Relaxed structures from a DFT study of an adlayer of NH on Mo/N-terminated β-Mo2N(001)

They can include metastable forms and reference structures, such as a clean host or a free molecule. Learned potentials proposed many of the starting structures, and made any amorphous part.

A slab (H6Mo72N42), relaxed in rev-vdW-DF2 with the first 72 atoms held:
120
Lattice="12.0037 0 0 -3.0009 9.0027 0 0 0 27.5" pbc="T T F"
Mo 1.511 1.5 6
Mo 7.512 1.5 6
Mo -1.49 4.501 6
Mo 4.511 4.501 6
Mo 1.51 7.502 6
Mo 7.512 7.502 6
N 0.01 0 6.094
N 6.012 0 6.094
N 3.011 3.001 6.094
N 9.013 3.001 6.094
N 0.01 6.002 6.094
N 6.012 6.002 6.094
Mo 4.511 1.5 6.189
Mo 10.513 1.5 6.189
Mo 1.511 4.501 6.189
Mo 7.512 4.501 6.189
Mo -1.49 7.502 6.189
Mo 4.511 7.502 6.189
Mo 3.011 0 7.997
Mo 9.013 0 7.997
Mo 0.01 3.001 7.997
Mo 6.012 3.001 7.997
Mo 3.011 6.002 7.997
Mo 9.013 6.002 7.997
N 1.511 1.5 8.091
N 7.512 1.5 8.091
N -1.49 4.501 8.091
N 4.511 4.501 8.091
N 1.51 7.502 8.091
N 7.512 7.502 8.091
Mo 0.01 0 8.185
Mo 6.012 0 8.185
Mo 3.011 3.001 8.185
Mo 9.013 3.001 8.185
Mo 0.01 6.002 8.185
Mo 6.012 6.002 8.185
Mo 4.511 1.5 9.993
Mo 10.513 1.5 9.993
Mo 1.511 4.501 9.993
Mo 7.512 4.501 9.993
Mo -1.49 7.502 9.993
Mo 4.511 7.502 9.993
N 3.011 0 10.088
N 9.013 0 10.088
N 0.01 3.001 10.088
N 6.012 3.001 10.088
N 3.011 6.002 10.088
N 9.013 6.002 10.088
Mo 1.511 1.5 10.182
Mo 7.512 1.5 10.182
Mo -1.49 4.501 10.182
Mo 4.511 4.501 10.182
Mo 1.51 7.502 10.182
Mo 7.512 7.502 10.182
Mo 0.01 0 11.99
Mo 6.012 0 11.99
Mo 3.011 3.001 11.99
Mo 9.013 3.001 11.99
Mo 0.01 6.002 11.99
Mo 6.012 6.002 11.99
N 4.511 1.5 12.084
N 10.513 1.5 12.084
N 1.511 4.501 12.084
N 7.512 4.501 12.084
N -1.49 7.502 12.084
N 4.511 7.502 12.084
Mo 3.011 0 12.178
Mo 9.013 0 12.178
Mo 0.01 3.001 12.178
Mo 6.012 3.001 12.178
Mo 3.011 6.002 12.178
Mo 9.013 6.002 12.178
N 0.013 0.004 14.074
N 6.015 0.004 14.074
N 3.016 3.01 14.078
N 9.017 3.01 14.078
N 0.005 6.008 14.075
N 6.007 6.008 14.075
Mo 1.539 1.46 14.226
Mo 4.457 1.519 14.198
Mo 7.541 1.46 14.226
Mo 10.458 1.518 14.198
Mo -1.48 4.518 14.217
Mo 4.522 4.518 14.216
Mo 1.571 4.553 14.168
Mo 7.574 4.554 14.168
Mo 1.5 7.511 14.206
Mo 7.503 7.512 14.207
Mo -1.411 7.561 14.218
Mo 4.592 7.562 14.218
Mo 5.959 0.112 16.12
Mo 11.962 0.11 16.12
Mo 3.319 0.271 16.087
Mo 9.321 0.271 16.088
Mo -0.074 2.87 16.127
Mo 5.93 2.873 16.125
Mo 2.785 3.157 16.101
Mo 8.787 3.157 16.1
Mo 0.184 5.757 16.102
Mo 6.185 5.758 16.102
Mo 2.862 5.868 16.208
Mo 8.863 5.866 16.209
N 1.419 7.511 16.347
N 7.421 7.511 16.348
N 1.592 1.477 16.382
N 7.594 1.477 16.382
N 4.499 4.444 16.363
N 10.501 4.443 16.364
N -1.712 7.431 16.432
N 4.29 7.433 16.431
N 4.811 1.382 17.313
N 10.815 1.378 17.316
N 1.544 4.545 17.254
N 7.544 4.543 17.253
H -1.15 7.465 17.3
H 4.852 7.469 17.299
H 4.872 1.326 18.339
H 10.878 1.32 18.342
H 1.538 4.541 18.282
H 7.539 4.537 18.282

A slab (H6Mo72N42), relaxed in rev-vdW-DF2 with the first 72 atoms held:
120
Lattice="12.0037 0 0 -3.0009 9.0027 0 0 0 27.5" pbc="T T F"
Mo 1.511 1.5 6
Mo 7.512 1.5 6
Mo -1.49 4.501 6
Mo 4.511 4.501 6
Mo 1.51 7.502 6
Mo 7.512 7.502 6
N 0.01 0 6.094
N 6.012 0 6.094
N 3.011 3.001 6.094
N 9.013 3.001 6.094
N 0.01 6.002 6.094
N 6.012 6.002 6.094
Mo 4.511 1.5 6.189
Mo 10.513 1.5 6.189
Mo 1.511 4.501 6.189
Mo 7.512 4.501 6.189
Mo -1.49 7.502 6.189
Mo 4.511 7.502 6.189
Mo 3.011 0 7.997
Mo 9.013 0 7.997
Mo 0.01 3.001 7.997
Mo 6.012 3.001 7.997
Mo 3.011 6.002 7.997
Mo 9.013 6.002 7.997
N 1.511 1.5 8.091
N 7.512 1.5 8.091
N -1.49 4.501 8.091
N 4.511 4.501 8.091
N 1.51 7.502 8.091
N 7.512 7.502 8.091
Mo 0.01 0 8.185
Mo 6.012 0 8.185
Mo 3.011 3.001 8.185
Mo 9.013 3.001 8.185
Mo 0.01 6.002 8.185
Mo 6.012 6.002 8.185
Mo 4.511 1.5 9.993
Mo 10.513 1.5 9.993
Mo 1.511 4.501 9.993
Mo 7.512 4.501 9.993
Mo -1.49 7.502 9.993
Mo 4.511 7.502 9.993
N 3.011 0 10.088
N 9.013 0 10.088
N 0.01 3.001 10.088
N 6.012 3.001 10.088
N 3.011 6.002 10.088
N 9.013 6.002 10.088
Mo 1.511 1.5 10.182
Mo 7.512 1.5 10.182
Mo -1.49 4.501 10.182
Mo 4.511 4.501 10.182
Mo 1.51 7.502 10.182
Mo 7.512 7.502 10.182
Mo 0.01 0 11.99
Mo 6.012 0 11.99
Mo 3.011 3.001 11.99
Mo 9.013 3.001 11.99
Mo 0.01 6.002 11.99
Mo 6.012 6.002 11.99
N 4.511 1.5 12.084
N 10.513 1.5 12.084
N 1.511 4.501 12.084
N 7.512 4.501 12.084
N -1.49 7.502 12.084
N 4.511 7.502 12.084
Mo 3.011 0 12.178
Mo 9.013 0 12.178
Mo 0.01 3.001 12.178
Mo 6.012 3.001 12.178
Mo 3.011 6.002 12.178
Mo 9.013 6.002 12.178
N 3.025 2.983 14.079
N 9.027 2.983 14.079
N 0.028 5.974 14.089
N 6.031 5.973 14.089
N -2.976 8.966 14.089
N 3.026 8.967 14.09
Mo 4.456 1.44 14.183
Mo 10.459 1.44 14.182
Mo 1.506 1.471 14.167
Mo 7.507 1.471 14.169
Mo 1.599 4.52 14.164
Mo 4.487 4.523 14.228
Mo 7.601 4.52 14.164
Mo 10.49 4.523 14.228
Mo -1.417 7.492 14.191
Mo 4.586 7.492 14.191
Mo 1.507 7.521 14.257
Mo 7.508 7.521 14.257
Mo 3.179 0.212 16.103
Mo 9.181 0.21 16.104
Mo -0.029 2.966 16.102
Mo 3.08 3.02 16.105
Mo 5.974 2.967 16.103
Mo 9.081 3.018 16.105
Mo 0.239 5.758 16.099
Mo 6.24 5.759 16.1
Mo 5.801 0.179 16.164
Mo 11.802 0.178 16.164
Mo 2.869 5.852 16.193
Mo 8.87 5.85 16.193
N 1.522 1.505 16.288
N 7.524 1.505 16.29
N -1.741 7.526 16.331
N 4.262 7.527 16.331
N -1.476 4.539 16.391
N 4.527 4.54 16.392
N 1.418 7.502 16.423
N 7.419 7.501 16.424
N 4.557 1.571 17.241
N 10.559 1.57 17.241
N 1.53 4.423 17.205
N 7.53 4.422 17.205
H -1.277 7.491 17.257
H 4.724 7.491 17.258
H 1.521 4.467 18.235
H 7.521 4.466 18.235
H 4.574 1.52 18.27
H 10.577 1.52 18.27

A slab (H7Mo72N43), relaxed in rev-vdW-DF2 with the first 72 atoms held:
122
Lattice="12.0037 0 0 -3.0009 9.0027 0 0 0 27.5" pbc="T T F"
Mo 1.511 1.5 6
Mo 7.512 1.5 6
Mo -1.49 4.501 6
Mo 4.511 4.501 6
Mo 1.51 7.502 6
Mo 7.512 7.502 6
N 0.01 0 6.094
N 6.012 0 6.094
N 3.011 3.001 6.094
N 9.013 3.001 6.094
N 0.01 6.002 6.094
N 6.012 6.002 6.094
Mo 4.511 1.5 6.189
Mo 10.513 1.5 6.189
Mo 1.511 4.501 6.189
Mo 7.512 4.501 6.189
Mo -1.49 7.502 6.189
Mo 4.511 7.502 6.189
Mo 3.011 0 7.997
Mo 9.013 0 7.997
Mo 0.01 3.001 7.997
Mo 6.012 3.001 7.997
Mo 3.011 6.002 7.997
Mo 9.013 6.002 7.997
N 1.511 1.5 8.091
N 7.512 1.5 8.091
N -1.49 4.501 8.091
N 4.511 4.501 8.091
N 1.51 7.502 8.091
N 7.512 7.502 8.091
Mo 0.01 0 8.185
Mo 6.012 0 8.185
Mo 3.011 3.001 8.185
Mo 9.013 3.001 8.185
Mo 0.01 6.002 8.185
Mo 6.012 6.002 8.185
Mo 4.511 1.5 9.993
Mo 10.513 1.5 9.993
Mo 1.511 4.501 9.993
Mo 7.512 4.501 9.993
Mo -1.49 7.502 9.993
Mo 4.511 7.502 9.993
N 3.011 0 10.088
N 9.013 0 10.088
N 0.01 3.001 10.088
N 6.012 3.001 10.088
N 3.011 6.002 10.088
N 9.013 6.002 10.088
Mo 1.511 1.5 10.182
Mo 7.512 1.5 10.182
Mo -1.49 4.501 10.182
Mo 4.511 4.501 10.182
Mo 1.51 7.502 10.182
Mo 7.512 7.502 10.182
Mo 0.01 0 11.99
Mo 6.012 0 11.99
Mo 3.011 3.001 11.99
Mo 9.013 3.001 11.99
Mo 0.01 6.002 11.99
Mo 6.012 6.002 11.99
N 4.511 1.5 12.084
N 10.513 1.5 12.084
N 1.511 4.501 12.084
N 7.512 4.501 12.084
N -1.49 7.502 12.084
N 4.511 7.502 12.084
Mo 3.011 0 12.178
Mo 9.013 0 12.178
Mo 0.01 3.001 12.178
Mo 6.012 3.001 12.178
Mo 3.011 6.002 12.178
Mo 9.013 6.002 12.178
N 5.981 0.019 14.044
N -0.003 0.039 14.065
N 3.012 3.024 14.072
N 8.998 3.013 14.079
Mo 4.543 4.551 14.078
N -0.019 6.018 14.102
N 5.997 6.03 14.149
Mo 1.547 1.496 14.209
Mo 4.492 1.529 14.16
Mo 7.518 1.495 14.211
Mo 10.434 1.469 14.157
Mo -1.501 4.526 14.226
Mo 7.558 4.528 14.154
Mo 1.569 4.564 14.178
Mo -1.576 7.521 14.181
Mo 1.493 7.481 14.23
Mo 4.444 7.535 14.185
Mo 7.486 7.49 14.23
Mo 3.153 0.109 16.14
Mo 5.803 0.191 16.065
Mo 11.824 0.268 16.06
Mo 5.8 2.849 16.107
Mo 9.251 2.827 16.115
Mo 2.93 2.934 16.091
Mo 0.029 3.021 16.125
Mo 2.855 5.782 16.065
Mo 9.14 0.175 16.182
N 4.497 4.486 16.188
Mo 0.226 5.772 16.181
Mo 8.927 5.944 16.156
N -1.327 7.326 16.333
N 4.723 7.511 16.332
N 1.504 1.435 16.377
N 7.484 1.524 16.371
N 7.446 4.34 16.427
N 10.496 4.508 16.416
N 1.569 7.474 16.4
N 7.65 7.611 16.398
Mo 6.314 6.073 16.656
N 4.442 1.533 17.21
N 10.557 1.544 17.238
N 1.497 4.366 17.221
H 4.192 7.578 17.227
H -1.491 7.7 17.29
H 7.562 3.872 17.36
H 4.474 1.526 18.238
H 1.495 4.413 18.25
H 10.543 1.536 18.265
N 6.232 6.07 18.412
H 6.537 6.317 19.357

A slab (H7Mo72N43), relaxed in rev-vdW-DF2 with the first 72 atoms held:
122
Lattice="12.0037 0 0 -3.0009 9.0027 0 0 0 27.5" pbc="T T F"
Mo 1.511 1.5 6
Mo 7.512 1.5 6
Mo -1.49 4.501 6
Mo 4.511 4.501 6
Mo 1.51 7.502 6
Mo 7.512 7.502 6
N 0.01 0 6.094
N 6.012 0 6.094
N 3.011 3.001 6.094
N 9.013 3.001 6.094
N 0.01 6.002 6.094
N 6.012 6.002 6.094
Mo 4.511 1.5 6.189
Mo 10.513 1.5 6.189
Mo 1.511 4.501 6.189
Mo 7.512 4.501 6.189
Mo -1.49 7.502 6.189
Mo 4.511 7.502 6.189
Mo 3.011 0 7.997
Mo 9.013 0 7.997
Mo 0.01 3.001 7.997
Mo 6.012 3.001 7.997
Mo 3.011 6.002 7.997
Mo 9.013 6.002 7.997
N 1.511 1.5 8.091
N 7.512 1.5 8.091
N -1.49 4.501 8.091
N 4.511 4.501 8.091
N 1.51 7.502 8.091
N 7.512 7.502 8.091
Mo 0.01 0 8.185
Mo 6.012 0 8.185
Mo 3.011 3.001 8.185
Mo 9.013 3.001 8.185
Mo 0.01 6.002 8.185
Mo 6.012 6.002 8.185
Mo 4.511 1.5 9.993
Mo 10.513 1.5 9.993
Mo 1.511 4.501 9.993
Mo 7.512 4.501 9.993
Mo -1.49 7.502 9.993
Mo 4.511 7.502 9.993
N 3.011 0 10.088
N 9.013 0 10.088
N 0.01 3.001 10.088
N 6.012 3.001 10.088
N 3.011 6.002 10.088
N 9.013 6.002 10.088
Mo 1.511 1.5 10.182
Mo 7.512 1.5 10.182
Mo -1.49 4.501 10.182
Mo 4.511 4.501 10.182
Mo 1.51 7.502 10.182
Mo 7.512 7.502 10.182
Mo 0.01 0 11.99
Mo 6.012 0 11.99
Mo 3.011 3.001 11.99
Mo 9.013 3.001 11.99
Mo 0.01 6.002 11.99
Mo 6.012 6.002 11.99
N 4.511 1.5 12.084
N 10.513 1.5 12.084
N 1.511 4.501 12.084
N 7.512 4.501 12.084
N -1.49 7.502 12.084
N 4.511 7.502 12.084
Mo 3.011 0 12.178
Mo 9.013 0 12.178
Mo 0.01 3.001 12.178
Mo 6.012 3.001 12.178
Mo 3.011 6.002 12.178
Mo 9.013 6.002 12.178
Mo 7.491 1.47 14.034
N 11.974 0.023 14.053
Mo 1.509 1.507 14.115
N 3.014 3.018 14.053
N 8.989 3.007 14.084
N -0.037 6.022 14.087
N 6.002 6.029 14.121
Mo 1.502 7.501 14.066
Mo 4.462 7.496 14.125
Mo 4.477 1.41 14.202
Mo 10.45 1.485 14.167
Mo 1.549 4.521 14.227
Mo 7.521 4.516 14.189
Mo 4.48 4.55 14.225
Mo -1.579 7.515 14.184
N 3.004 8.988 14.172
Mo -1.49 4.54 14.259
Mo 7.507 7.504 14.257
Mo 3.121 0.16 16.036
Mo -0.147 2.891 16.013
Mo 6.118 3.111 15.998
Mo 9.132 0.151 16.138
Mo 11.781 0.173 16.071
N 7.474 1.504 16.131
Mo 3.243 2.908 16.07
Mo 9.094 3.063 16.095
Mo 2.863 5.873 16.091
N 1.56 7.603 16.139
N 1.462 1.535 16.226
Mo 6.229 5.825 16.171
Mo 8.904 5.826 16.165
N 4.704 7.503 16.248
Mo 0.223 5.789 16.261
N -1.417 7.259 16.318
N 4.504 4.527 16.408
N 7.551 7.488 16.441
N -1.432 4.491 16.453
Mo 5.766 0.334 16.672
N 10.445 1.526 17.195
N 7.524 4.391 17.182
H 4.365 7.544 17.231
H -1.508 7.721 17.248
N 4.105 1.448 17.357
N 1.556 5.257 17.572
H 10.447 1.494 18.225
H 7.462 4.402 18.211
H 1.614 4.498 18.261
N 6.127 0.013 18.386
H 3.957 1.436 18.376
H 5.809 0.172 19.351

A slab (H7Mo72N43), relaxed in rev-vdW-DF2 with the first 72 atoms held:
122
Lattice="12.0037 0 0 -3.0009 9.0027 0 0 0 27.5" pbc="T T F"
Mo 1.511 1.5 6
Mo 7.512 1.5 6
Mo -1.49 4.501 6
Mo 4.511 4.501 6
Mo 1.51 7.502 6
Mo 7.512 7.502 6
N 0.01 0 6.094
N 6.012 0 6.094
N 3.011 3.001 6.094
N 9.013 3.001 6.094
N 0.01 6.002 6.094
N 6.012 6.002 6.094
Mo 4.511 1.5 6.189
Mo 10.513 1.5 6.189
Mo 1.511 4.501 6.189
Mo 7.512 4.501 6.189
Mo -1.49 7.502 6.189
Mo 4.511 7.502 6.189
Mo 3.011 0 7.997
Mo 9.013 0 7.997
Mo 0.01 3.001 7.997
Mo 6.012 3.001 7.997
Mo 3.011 6.002 7.997
Mo 9.013 6.002 7.997
N 1.511 1.5 8.091
N 7.512 1.5 8.091
N -1.49 4.501 8.091
N 4.511 4.501 8.091
N 1.51 7.502 8.091
N 7.512 7.502 8.091
Mo 0.01 0 8.185
Mo 6.012 0 8.185
Mo 3.011 3.001 8.185
Mo 9.013 3.001 8.185
Mo 0.01 6.002 8.185
Mo 6.012 6.002 8.185
Mo 4.511 1.5 9.993
Mo 10.513 1.5 9.993
Mo 1.511 4.501 9.993
Mo 7.512 4.501 9.993
Mo -1.49 7.502 9.993
Mo 4.511 7.502 9.993
N 3.011 0 10.088
N 9.013 0 10.088
N 0.01 3.001 10.088
N 6.012 3.001 10.088
N 3.011 6.002 10.088
N 9.013 6.002 10.088
Mo 1.511 1.5 10.182
Mo 7.512 1.5 10.182
Mo -1.49 4.501 10.182
Mo 4.511 4.501 10.182
Mo 1.51 7.502 10.182
Mo 7.512 7.502 10.182
Mo 0.01 0 11.99
Mo 6.012 0 11.99
Mo 3.011 3.001 11.99
Mo 9.013 3.001 11.99
Mo 0.01 6.002 11.99
Mo 6.012 6.002 11.99
N 4.511 1.5 12.084
N 10.513 1.5 12.084
N 1.511 4.501 12.084
N 7.512 4.501 12.084
N -1.49 7.502 12.084
N 4.511 7.502 12.084
Mo 3.011 0 12.178
Mo 9.013 0 12.178
Mo 0.01 3.001 12.178
Mo 6.012 3.001 12.178
Mo 3.011 6.002 12.178
Mo 9.013 6.002 12.178
Mo 7.491 1.467 14.02
Mo 1.473 1.454 14.122
N 3.03 2.962 14.085
N 9.033 2.964 14.09
N 0.025 5.947 14.055
N 6.045 5.967 14.105
Mo 4.544 7.427 14.137
N -2.96 8.938 14.081
N 3.042 8.968 14.113
Mo 4.49 1.388 14.239
Mo 10.464 1.407 14.177
Mo 1.526 4.431 14.152
Mo 4.489 4.507 14.232
Mo 7.592 4.501 14.159
Mo 10.484 4.51 14.248
Mo -1.431 7.434 14.235
Mo 1.527 7.505 14.152
Mo 7.529 7.522 14.275
Mo 0.308 5.819 16.04
Mo 9.072 0.179 16.106
Mo 3.26 0.272 16.071
N 7.471 1.542 16.106
Mo 0.091 3.034 16.076
Mo 5.963 2.967 16.089
Mo 9.19 3.044 16.102
Mo 3.139 3.135 16.093
Mo 6.273 5.735 16.105
Mo 2.902 5.915 16.105
Mo 11.715 0.227 16.203
N 1.518 1.504 16.218
Mo 8.896 5.857 16.208
N -1.886 7.591 16.301
N 1.53 7.605 16.276
N 4.359 7.692 16.278
N -1.409 4.579 16.41
N 4.547 4.62 16.412
N 7.381 7.489 16.438
Mo 5.874 0.23 16.76
N 1.558 4.42 17.174
N 7.563 4.408 17.21
H 4.725 7.337 17.186
H -1.319 7.603 17.169
N 10.297 1.464 17.276
N 4.349 1.782 17.296
H 1.55 4.458 18.206
H 7.531 4.463 18.24
H 10.239 1.402 18.302
H 4.254 1.853 18.322
N 6.119 0.081 18.503
H 5.783 0.396 19.42

A slab (H7Mo72N43), relaxed in rev-vdW-DF2 with the first 72 atoms held:
122
Lattice="12.0037 0 0 -3.0009 9.0027 0 0 0 27.5" pbc="T T F"
Mo 1.511 1.5 6
Mo 7.512 1.5 6
Mo -1.49 4.501 6
Mo 4.511 4.501 6
Mo 1.51 7.502 6
Mo 7.512 7.502 6
N 0.01 0 6.094
N 6.012 0 6.094
N 3.011 3.001 6.094
N 9.013 3.001 6.094
N 0.01 6.002 6.094
N 6.012 6.002 6.094
Mo 4.511 1.5 6.189
Mo 10.513 1.5 6.189
Mo 1.511 4.501 6.189
Mo 7.512 4.501 6.189
Mo -1.49 7.502 6.189
Mo 4.511 7.502 6.189
Mo 3.011 0 7.997
Mo 9.013 0 7.997
Mo 0.01 3.001 7.997
Mo 6.012 3.001 7.997
Mo 3.011 6.002 7.997
Mo 9.013 6.002 7.997
N 1.511 1.5 8.091
N 7.512 1.5 8.091
N -1.49 4.501 8.091
N 4.511 4.501 8.091
N 1.51 7.502 8.091
N 7.512 7.502 8.091
Mo 0.01 0 8.185
Mo 6.012 0 8.185
Mo 3.011 3.001 8.185
Mo 9.013 3.001 8.185
Mo 0.01 6.002 8.185
Mo 6.012 6.002 8.185
Mo 4.511 1.5 9.993
Mo 10.513 1.5 9.993
Mo 1.511 4.501 9.993
Mo 7.512 4.501 9.993
Mo -1.49 7.502 9.993
Mo 4.511 7.502 9.993
N 3.011 0 10.088
N 9.013 0 10.088
N 0.01 3.001 10.088
N 6.012 3.001 10.088
N 3.011 6.002 10.088
N 9.013 6.002 10.088
Mo 1.511 1.5 10.182
Mo 7.512 1.5 10.182
Mo -1.49 4.501 10.182
Mo 4.511 4.501 10.182
Mo 1.51 7.502 10.182
Mo 7.512 7.502 10.182
Mo 0.01 0 11.99
Mo 6.012 0 11.99
Mo 3.011 3.001 11.99
Mo 9.013 3.001 11.99
Mo 0.01 6.002 11.99
Mo 6.012 6.002 11.99
N 4.511 1.5 12.084
N 10.513 1.5 12.084
N 1.511 4.501 12.084
N 7.512 4.501 12.084
N -1.49 7.502 12.084
N 4.511 7.502 12.084
Mo 3.011 0 12.178
Mo 9.013 0 12.178
Mo 0.01 3.001 12.178
Mo 6.012 3.001 12.178
Mo 3.011 6.002 12.178
Mo 9.013 6.002 12.178
Mo 7.491 1.468 14.02
Mo 1.474 1.453 14.122
N 3.03 2.963 14.085
N 9.033 2.965 14.09
N 0.025 5.948 14.055
N 6.043 5.967 14.105
Mo 4.543 7.428 14.137
N -2.961 8.938 14.082
N 3.041 8.969 14.113
Mo 4.489 1.389 14.239
Mo 10.463 1.407 14.177
Mo 1.526 4.431 14.152
Mo 4.49 4.507 14.232
Mo 7.591 4.501 14.158
Mo 10.485 4.51 14.247
Mo -1.434 7.433 14.235
Mo 1.527 7.505 14.153
Mo 7.529 7.522 14.274
Mo 0.308 5.82 16.04
Mo 9.073 0.18 16.106
Mo 3.26 0.273 16.071
N 7.471 1.543 16.107
Mo 0.091 3.034 16.075
Mo 5.964 2.968 16.089
Mo 9.191 3.045 16.102
Mo 3.14 3.135 16.094
Mo 6.273 5.735 16.105
Mo 2.902 5.916 16.105
Mo 11.716 0.227 16.203
N 1.518 1.504 16.217
Mo 8.896 5.857 16.208
N -1.884 7.59 16.302
N 1.531 7.605 16.276
N 4.359 7.692 16.279
N -1.409 4.58 16.409
N 4.546 4.62 16.411
N 7.381 7.49 16.438
Mo 5.874 0.23 16.761
N 1.557 4.42 17.174
N 7.561 4.407 17.21
H 4.726 7.336 17.186
H -1.317 7.604 17.169
N 10.3 1.465 17.275
N 4.349 1.782 17.297
H 1.55 4.458 18.205
H 7.529 4.462 18.24
H 10.242 1.404 18.301
H 4.252 1.851 18.323
N 6.119 0.081 18.503
H 5.783 0.396 19.421

A slab (H10Mo72N46), relaxed in rev-vdW-DF2 with the first 72 atoms held:
128
Lattice="12.0037 0 0 -3.0009 9.0027 0 0 0 27.5" pbc="T T F"
Mo 1.511 1.5 6
Mo 7.512 1.5 6
Mo -1.49 4.501 6
Mo 4.511 4.501 6
Mo 1.51 7.502 6
Mo 7.512 7.502 6
N 0.01 0 6.094
N 6.012 0 6.094
N 3.011 3.001 6.094
N 9.013 3.001 6.094
N 0.01 6.002 6.094
N 6.012 6.002 6.094
Mo 4.511 1.5 6.189
Mo 10.513 1.5 6.189
Mo 1.511 4.501 6.189
Mo 7.512 4.501 6.189
Mo -1.49 7.502 6.189
Mo 4.511 7.502 6.189
Mo 3.011 0 7.997
Mo 9.013 0 7.997
Mo 0.01 3.001 7.997
Mo 6.012 3.001 7.997
Mo 3.011 6.002 7.997
Mo 9.013 6.002 7.997
N 1.511 1.5 8.091
N 7.512 1.5 8.091
N -1.49 4.501 8.091
N 4.511 4.501 8.091
N 1.51 7.502 8.091
N 7.512 7.502 8.091
Mo 0.01 0 8.185
Mo 6.012 0 8.185
Mo 3.011 3.001 8.185
Mo 9.013 3.001 8.185
Mo 0.01 6.002 8.185
Mo 6.012 6.002 8.185
Mo 4.511 1.5 9.993
Mo 10.513 1.5 9.993
Mo 1.511 4.501 9.993
Mo 7.512 4.501 9.993
Mo -1.49 7.502 9.993
Mo 4.511 7.502 9.993
N 3.011 0 10.088
N 9.013 0 10.088
N 0.01 3.001 10.088
N 6.012 3.001 10.088
N 3.011 6.002 10.088
N 9.013 6.002 10.088
Mo 1.511 1.5 10.182
Mo 7.512 1.5 10.182
Mo -1.49 4.501 10.182
Mo 4.511 4.501 10.182
Mo 1.51 7.502 10.182
Mo 7.512 7.502 10.182
Mo 0.01 0 11.99
Mo 6.012 0 11.99
Mo 3.011 3.001 11.99
Mo 9.013 3.001 11.99
Mo 0.01 6.002 11.99
Mo 6.012 6.002 11.99
N 4.511 1.5 12.084
N 10.513 1.5 12.084
N 1.511 4.501 12.084
N 7.512 4.501 12.084
N -1.49 7.502 12.084
N 4.511 7.502 12.084
Mo 3.011 0 12.178
Mo 9.013 0 12.178
Mo 0.01 3.001 12.178
Mo 6.012 3.001 12.178
Mo 3.011 6.002 12.178
Mo 9.013 6.002 12.178
Mo 7.519 1.519 14.05
N 2.995 2.998 14.034
N 8.98 3.057 14.012
Mo 4.509 4.532 14.038
Mo 1.5 7.49 13.994
Mo 7.534 7.53 14.032
Mo 10.484 4.499 14.134
N -0.021 6.037 14.12
N 6.017 6.023 14.128
Mo -1.523 7.535 14.114
Mo 4.531 7.494 14.113
N 3.03 8.958 14.135
Mo 4.581 1.429 14.2
Mo 1.504 1.491 14.23
Mo 10.539 1.476 14.155
Mo 1.48 4.591 14.189
N -2.998 9 14.161
Mo 7.47 4.511 14.308
Mo 5.745 2.782 15.949
Mo 9.058 0.086 15.982
Mo 2.914 2.878 16.04
Mo 3.133 0.136 16.086
N 7.406 1.505 16.123
Mo 9.335 2.638 16.11
Mo 0.22 3.203 16.059
N 4.518 4.471 16.109
Mo 2.84 5.791 16.096
Mo 8.984 6.02 16.089
N 1.502 7.494 16.109
N 7.641 7.641 16.142
N -1.41 4.499 16.242
N 1.338 1.385 16.321
N -1.296 7.38 16.255
N 4.258 7.471 16.27
Mo 6.364 5.908 16.419
N 7.766 4.381 16.486
Mo 5.802 0.109 16.658
Mo 0.21 5.882 16.72
Mo 11.532 0.47 16.893
H -1.621 7.819 17.146
N 4.244 1.662 17.232
N 1.781 4.269 17.243
H 4.605 7.299 17.239
H 7.718 3.866 17.383
N 9.767 1.266 17.602
N 6.17 6.006 18.203
H 4.178 1.717 18.26
H 1.88 4.215 18.268
N 2.966 8.911 18.406
N 0.115 6.101 18.468
N 8.919 8.908 18.527
H 9.599 1.23 18.614
H 6.425 5.601 19.111
H 5.623 0.223 19.319
H 0.499 5.79 19.368
H 8.566 8.599 19.441
